Relaxed point defects in Ti3Al19Sc4Zr2 (Pmmm)

Each is one defect in a periodic cell, named by the atoms that it adds and removes. Nearby atoms may have rearranged, and its site needn't be the most stable one. Unless it was free, the lattice is the bulk crystal's, which may come from another functional.

One interstitial H atom (Al38HSc8Ti6Zr4), relaxed in r2SCAN with the lattice free:
57
Lattice="-4.0467 -4.085 0.0004 -8.0934 0 0 20.2336 0.0029 -29.0483" pbc="T T T"
Al 10.118 -2.044 -29.029
Al 14.165 -2.041 -29.031
Ti 12.148 -0.001 -29.03
Ti 16.181 -0.001 -29.03
Al 12.14 -2.043 -27.067
Al 16.189 -2.043 -27.067
Al 14.165 -0.002 -27.083
Al 18.211 0.001 -27.085
Sc 12.14 0 -25.087
Sc 16.189 0 -25.087
Al 10.118 -2.042 -24.885
Al 14.165 -2.043 -24.886
Al 8.094 -2.042 -22.965
Al 12.142 -2.042 -22.965
Ti 10.118 0 -22.773
Ti 14.165 0.001 -22.774
Al 6.071 -2.042 -20.931
Al 10.118 -2.042 -20.93
Al 8.094 0 -20.939
Al 12.141 0 -20.939
Zr 6.071 0.001 -18.942
Zr 10.118 0 -18.942
Al 4.048 -2.042 -18.711
Al 8.094 -2.042 -18.711
Al 2.024 -2.042 -16.698
Al 6.071 -2.042 -16.698
Sc 4.048 0.001 -16.514
Sc 8.094 0.001 -16.514
Al 4.047 -2.042 -14.535
Al 8.095 -2.042 -14.535
Al 6.071 0.001 -14.535
Al 10.118 0.001 -14.536
Sc 4.048 0 -12.557
Sc 8.095 0 -12.557
Al 2.024 -2.042 -12.373
Al 6.071 -2.041 -12.372
Al 0.001 -2.042 -10.362
Al 4.048 -2.042 -10.362
Zr 2.024 -4.083 -10.126
Zr 2.024 -0.001 -10.131
Al -4.043 -4.082 -8.134
Al -0.002 -4.082 -8.134
Al -2.022 -2.048 -8.141
Al 2.024 -2.035 -8.146
Ti -6.069 -4.069 -6.325
Ti 2.024 -0.018 -6.284
Al -4.024 -2.029 -6.104
Al -0.021 -2.029 -6.104
H -6.069 -3.732 -4.514
Al -2.022 -2.116 -4.148
Al -6.069 -1.92 -4.13
Sc -3.986 0 -3.945
Sc -0.058 0 -3.945
Al -8.085 -2.045 -1.954
Al -4.053 -2.045 -1.954
Al -10.116 -4.069 -1.938
Al -2.022 -0.018 -1.876
